Relaxed structures from a DFT study of CH4 adsorbed on bare Ni(111)

They can include metastable forms and reference structures, such as a clean host or a free molecule. Learned potentials proposed many of the starting structures, and made any amorphous part.

A slab (CH4Ni64, net moment 50.4 μB), relaxed in r2SCAN+rVV10 with the first 32 atoms held:
69
Lattice="9.8011 0 0 -4.9006 8.488 0 0 0 23" pbc="T T F"
Ni 0 1.415 5
Ni 2.45 1.415 5
Ni 4.901 1.415 5
Ni 7.351 1.415 5
Ni -1.225 3.537 5
Ni 1.225 3.537 5
Ni 3.675 3.537 5
Ni 6.126 3.537 5
Ni -2.45 5.659 5
Ni 0 5.659 5
Ni 2.45 5.659 5
Ni 4.901 5.659 5
Ni -3.675 7.781 5
Ni -1.225 7.781 5
Ni 1.225 7.781 5
Ni 3.675 7.781 5
Ni 1.225 0.707 7.001
Ni 3.675 0.707 7.001
Ni 6.126 0.707 7.001
Ni 8.576 0.707 7.001
Ni 0 2.829 7.001
Ni 2.45 2.829 7.001
Ni 4.901 2.829 7.001
Ni 7.351 2.829 7.001
Ni -1.225 4.951 7.001
Ni 1.225 4.951 7.001
Ni 3.675 4.951 7.001
Ni 6.126 4.951 7.001
Ni -2.45 7.073 7.001
Ni 0 7.073 7.001
Ni 2.45 7.073 7.001
Ni 4.901 7.073 7.001
Ni -1.213 2.114 8.992
Ni 1.237 2.114 8.992
Ni 3.688 2.114 8.992
Ni 6.139 2.115 8.991
Ni -2.437 4.236 8.991
Ni 0.013 4.236 8.992
Ni 2.463 4.236 8.992
Ni 4.913 4.236 8.992
Ni -3.663 6.358 8.992
Ni -1.212 6.358 8.994
Ni 1.238 6.358 8.992
Ni 3.688 6.358 8.992
Ni -4.888 8.48 8.992
Ni -2.437 8.48 8.992
Ni 0.013 8.48 8.994
Ni 2.463 8.481 8.992
Ni 0.019 1.403 10.978
Ni 2.469 1.406 10.976
Ni 4.921 1.404 10.976
Ni 7.37 1.403 10.978
Ni -1.205 3.525 10.978
Ni 1.245 3.525 10.978
Ni 3.695 3.526 10.978
Ni 6.145 3.525 10.978
Ni -2.431 5.645 10.976
Ni 0.021 5.646 10.978
Ni 2.47 5.647 10.979
Ni 4.92 5.646 10.978
Ni -3.659 7.768 10.976
Ni -1.204 7.768 10.982
Ni 1.246 7.769 10.978
Ni 3.695 7.769 10.978
H -1.232 7.719 13.758
H 2.784 0.764 13.939
H -3.003 7.71 13.935
C -2.082 8.206 14.241
H -1.97 8.139 15.322

A slab (CH4Ni64, net moment 50.4 μB), relaxed in r2SCAN+rVV10 with the first 32 atoms held:
69
Lattice="9.8011 0 0 -4.9006 8.488 0 0 0 23" pbc="T T F"
Ni 0 1.415 5
Ni 2.45 1.415 5
Ni 4.901 1.415 5
Ni 7.351 1.415 5
Ni -1.225 3.537 5
Ni 1.225 3.537 5
Ni 3.675 3.537 5
Ni 6.126 3.537 5
Ni -2.45 5.659 5
Ni 0 5.659 5
Ni 2.45 5.659 5
Ni 4.901 5.659 5
Ni -3.675 7.781 5
Ni -1.225 7.781 5
Ni 1.225 7.781 5
Ni 3.675 7.781 5
Ni 1.225 0.707 7.001
Ni 3.675 0.707 7.001
Ni 6.126 0.707 7.001
Ni 8.576 0.707 7.001
Ni 0 2.829 7.001
Ni 2.45 2.829 7.001
Ni 4.901 2.829 7.001
Ni 7.351 2.829 7.001
Ni -1.225 4.951 7.001
Ni 1.225 4.951 7.001
Ni 3.675 4.951 7.001
Ni 6.126 4.951 7.001
Ni -2.45 7.073 7.001
Ni 0 7.073 7.001
Ni 2.45 7.073 7.001
Ni 4.901 7.073 7.001
Ni -1.213 2.115 8.992
Ni 1.238 2.114 8.993
Ni 3.688 2.114 8.994
Ni 6.139 2.115 8.991
Ni -2.438 4.236 8.992
Ni 0.012 4.237 8.992
Ni 2.463 4.236 8.992
Ni 4.914 4.237 8.991
Ni -3.662 6.358 8.991
Ni -1.213 6.358 8.992
Ni 1.238 6.358 8.993
Ni 3.688 6.358 8.992
Ni -4.888 8.48 8.992
Ni -2.437 8.481 8.994
Ni 0.013 8.48 8.992
Ni 2.463 8.48 8.992
Ni 0.017 1.403 10.976
Ni 2.471 1.403 10.985
Ni 4.923 1.403 10.976
Ni 7.37 1.403 10.978
Ni -1.205 3.525 10.978
Ni 1.244 3.528 10.975
Ni 3.696 3.527 10.976
Ni 6.146 3.525 10.977
Ni -2.43 5.647 10.978
Ni 0.02 5.647 10.978
Ni 2.47 5.647 10.978
Ni 4.92 5.647 10.978
Ni -3.657 7.767 10.975
Ni -1.204 7.767 10.977
Ni 1.245 7.769 10.978
Ni 3.695 7.769 10.978
H 2.818 1.38 13.696
H 1.186 2.038 13.962
H 1.478 0.29 14.122
C 1.902 1.281 14.281
H 2.136 1.419 15.336

A slab (CH4Ni64, net moment 50.4 μB), relaxed in r2SCAN+rVV10 with the first 32 atoms held:
69
Lattice="9.8011 0 0 -4.9006 8.488 0 0 0 23" pbc="T T F"
Ni 0 1.415 5
Ni 2.45 1.415 5
Ni 4.901 1.415 5
Ni 7.351 1.415 5
Ni -1.225 3.537 5
Ni 1.225 3.537 5
Ni 3.675 3.537 5
Ni 6.126 3.537 5
Ni -2.45 5.659 5
Ni 0 5.659 5
Ni 2.45 5.659 5
Ni 4.901 5.659 5
Ni -3.675 7.781 5
Ni -1.225 7.781 5
Ni 1.225 7.781 5
Ni 3.675 7.781 5
Ni 1.225 0.707 7.001
Ni 3.675 0.707 7.001
Ni 6.126 0.707 7.001
Ni 8.576 0.707 7.001
Ni 0 2.829 7.001
Ni 2.45 2.829 7.001
Ni 4.901 2.829 7.001
Ni 7.351 2.829 7.001
Ni -1.225 4.951 7.001
Ni 1.225 4.951 7.001
Ni 3.675 4.951 7.001
Ni 6.126 4.951 7.001
Ni -2.45 7.073 7.001
Ni 0 7.073 7.001
Ni 2.45 7.073 7.001
Ni 4.901 7.073 7.001
Ni -1.212 2.114 8.992
Ni 1.239 2.114 8.991
Ni 3.688 2.115 8.991
Ni 6.138 2.115 8.992
Ni -2.438 4.236 8.992
Ni 0.013 4.236 8.992
Ni 2.463 4.236 8.991
Ni 4.913 4.236 8.991
Ni -3.663 6.358 8.992
Ni -1.212 6.358 8.993
Ni 1.238 6.358 8.992
Ni 3.688 6.359 8.995
Ni -4.888 8.48 8.994
Ni -2.437 8.481 8.991
Ni 0.012 8.481 8.991
Ni 2.464 8.48 8.995
Ni 0.021 1.406 10.974
Ni 2.47 1.403 10.978
Ni 4.92 1.403 10.978
Ni 7.369 1.406 10.976
Ni -1.205 3.526 10.978
Ni 1.245 3.525 10.978
Ni 3.695 3.525 10.977
Ni 6.146 3.525 10.978
Ni -2.43 5.647 10.978
Ni 0.02 5.647 10.979
Ni 2.469 5.645 10.976
Ni 4.922 5.645 10.976
Ni -3.652 7.768 10.975
Ni -1.205 7.769 10.978
Ni 1.242 7.768 10.976
Ni 3.695 7.768 10.988
H 3.711 7.466 13.581
H 9.387 0.549 13.907
H 7.64 0.342 14.185
C 3.712 8.343 14.235
H 3.917 8.021 15.256

A slab (CH4Ni64, net moment 50.4 μB), relaxed in r2SCAN+rVV10 with the first 32 atoms held:
69
Lattice="9.8011 0 0 -4.9006 8.488 0 0 0 23" pbc="T T F"
Ni 0 1.415 5
Ni 2.45 1.415 5
Ni 4.901 1.415 5
Ni 7.351 1.415 5
Ni -1.225 3.537 5
Ni 1.225 3.537 5
Ni 3.675 3.537 5
Ni 6.126 3.537 5
Ni -2.45 5.659 5
Ni 0 5.659 5
Ni 2.45 5.659 5
Ni 4.901 5.659 5
Ni -3.675 7.781 5
Ni -1.225 7.781 5
Ni 1.225 7.781 5
Ni 3.675 7.781 5
Ni 1.225 0.707 7.001
Ni 3.675 0.707 7.001
Ni 6.126 0.707 7.001
Ni 8.576 0.707 7.001
Ni 0 2.829 7.001
Ni 2.45 2.829 7.001
Ni 4.901 2.829 7.001
Ni 7.351 2.829 7.001
Ni -1.225 4.951 7.001
Ni 1.225 4.951 7.001
Ni 3.675 4.951 7.001
Ni 6.126 4.951 7.001
Ni -2.45 7.073 7.001
Ni 0 7.073 7.001
Ni 2.45 7.073 7.001
Ni 4.901 7.073 7.001
Ni -1.212 2.114 8.991
Ni 1.238 2.114 8.991
Ni 3.688 2.114 8.992
Ni 6.139 2.114 8.992
Ni -2.437 4.236 8.992
Ni 0.013 4.237 8.995
Ni 2.463 4.236 8.992
Ni 4.913 4.236 8.992
Ni -3.663 6.359 8.991
Ni -1.212 6.358 8.994
Ni 1.238 6.358 8.994
Ni 3.689 6.359 8.991
Ni -4.888 8.48 8.992
Ni -2.438 8.48 8.992
Ni 0.013 8.48 8.992
Ni 2.464 8.48 8.992
Ni 0.02 1.403 10.978
Ni 2.47 1.403 10.978
Ni 4.92 1.403 10.978
Ni 7.371 1.403 10.978
Ni -1.207 3.523 10.976
Ni 1.246 3.522 10.976
Ni 3.696 3.524 10.978
Ni 6.145 3.525 10.978
Ni -2.434 5.646 10.976
Ni 0.02 5.646 10.987
Ni 2.473 5.646 10.976
Ni 4.92 5.647 10.978
Ni -3.656 7.769 10.978
Ni -1.207 7.771 10.975
Ni 1.246 7.772 10.976
Ni 3.695 7.769 10.978
H 0.01 5.271 13.639
H 1.008 6.699 14.002
H -0.767 6.829 14.009
C 0.079 6.182 14.238
H 0.064 5.915 15.294

A slab (CH4Ni64, net moment 39.7 μB), relaxed in rev-vdW-DF2 with the first 32 atoms held:
69
Lattice="9.8913 0 0 -4.9457 8.5661 0 0 0 23.2116" pbc="T T F"
Ni 0 1.428 5.046
Ni 2.472 1.428 5.046
Ni 4.946 1.428 5.046
Ni 7.419 1.428 5.046
Ni -1.236 3.57 5.046
Ni 1.236 3.57 5.046
Ni 3.709 3.57 5.046
Ni 6.182 3.57 5.046
Ni -2.473 5.711 5.046
Ni 0 5.711 5.046
Ni 2.473 5.711 5.046
Ni 4.946 5.711 5.046
Ni -3.709 7.853 5.046
Ni -1.236 7.853 5.046
Ni 1.236 7.853 5.046
Ni 3.709 7.853 5.046
Ni 1.236 0.714 7.065
Ni 3.709 0.714 7.065
Ni 6.182 0.714 7.065
Ni 8.655 0.714 7.065
Ni 0 2.855 7.065
Ni 2.472 2.855 7.065
Ni 4.946 2.855 7.065
Ni 7.419 2.855 7.065
Ni -1.236 4.997 7.065
Ni 1.236 4.997 7.065
Ni 3.709 4.997 7.065
Ni 6.182 4.997 7.065
Ni -2.473 7.138 7.065
Ni 0 7.138 7.065
Ni 2.473 7.138 7.065
Ni 4.946 7.138 7.065
Ni -1.233 2.139 9.079
Ni 1.24 2.139 9.079
Ni 3.713 2.139 9.079
Ni 6.186 2.139 9.079
Ni -2.469 4.28 9.079
Ni 0.003 4.281 9.079
Ni 2.476 4.281 9.079
Ni 4.949 4.281 9.079
Ni -3.706 6.422 9.079
Ni -1.233 6.422 9.079
Ni 1.24 6.422 9.079
Ni 3.713 6.422 9.079
Ni -4.942 8.564 9.079
Ni -2.469 8.564 9.078
Ni 0.004 8.564 9.079
Ni 2.476 8.564 9.079
Ni 0.003 1.426 11.076
Ni 2.476 1.427 11.074
Ni 4.949 1.426 11.075
Ni 7.421 1.426 11.077
Ni -1.233 3.567 11.077
Ni 1.239 3.567 11.077
Ni 3.712 3.567 11.077
Ni 6.185 3.567 11.077
Ni -2.47 5.708 11.075
Ni 0.003 5.708 11.076
Ni 2.476 5.709 11.077
Ni 4.948 5.708 11.076
Ni -3.708 7.85 11.074
Ni -1.232 7.85 11.075
Ni 1.24 7.85 11.076
Ni 3.712 7.85 11.077
H -1.404 7.865 14.087
H 2.638 0.841 14.212
H -3.193 7.849 14.186
C -2.281 8.357 14.528
H -2.219 8.303 15.622

A slab (CH4Ni64, net moment 39.7 μB), relaxed in vdW-DF2 with the first 32 atoms held:
69
Lattice="10.2343 0 0 -5.1172 8.8632 0 0 0 24.0166" pbc="T T F"
Ni 0 1.478 5.221
Ni 2.558 1.478 5.221
Ni 5.118 1.478 5.221
Ni 7.676 1.478 5.221
Ni -1.279 3.693 5.221
Ni 1.279 3.693 5.221
Ni 3.837 3.693 5.221
Ni 6.397 3.693 5.221
Ni -2.558 5.909 5.221
Ni 0 5.909 5.221
Ni 2.558 5.909 5.221
Ni 5.118 5.909 5.221
Ni -3.837 8.125 5.221
Ni -1.279 8.125 5.221
Ni 1.279 8.125 5.221
Ni 3.837 8.125 5.221
Ni 1.279 0.738 7.31
Ni 3.837 0.738 7.31
Ni 6.397 0.738 7.31
Ni 8.955 0.738 7.31
Ni 0 2.954 7.31
Ni 2.558 2.954 7.31
Ni 5.118 2.954 7.31
Ni 7.676 2.954 7.31
Ni -1.279 5.17 7.31
Ni 1.279 5.17 7.31
Ni 3.837 5.17 7.31
Ni 6.397 5.17 7.31
Ni -2.558 7.386 7.31
Ni 0 7.386 7.31
Ni 2.558 7.386 7.31
Ni 5.118 7.386 7.31
Ni -0.001 0 9.393
Ni 2.558 0 9.392
Ni 5.117 0 9.392
Ni 7.675 0 9.393
Ni -1.28 2.216 9.393
Ni 1.278 2.216 9.393
Ni 3.838 2.216 9.393
Ni 6.396 2.216 9.393
Ni -2.559 4.431 9.393
Ni 0 4.431 9.393
Ni 2.558 4.431 9.393
Ni 5.117 4.431 9.393
Ni -3.838 6.647 9.393
Ni -1.28 6.647 9.393
Ni 1.279 6.647 9.393
Ni 3.837 6.647 9.393
Ni -0.003 1.478 11.461
Ni 2.556 1.48 11.458
Ni 5.115 1.479 11.46
Ni 7.673 1.478 11.462
Ni -1.282 3.694 11.462
Ni 1.276 3.694 11.462
Ni 3.835 3.694 11.462
Ni 6.394 3.694 11.462
Ni -2.562 5.909 11.46
Ni -0.002 5.91 11.461
Ni 2.556 5.91 11.462
Ni 5.114 5.91 11.462
Ni -3.842 8.125 11.458
Ni -1.281 8.125 11.458
Ni 1.277 8.126 11.461
Ni 3.835 8.126 11.462
H -1.417 8.164 14.596
H 2.817 0.834 14.786
H -3.187 8.154 14.776
C -2.265 8.648 15.082
H -2.153 8.577 16.164
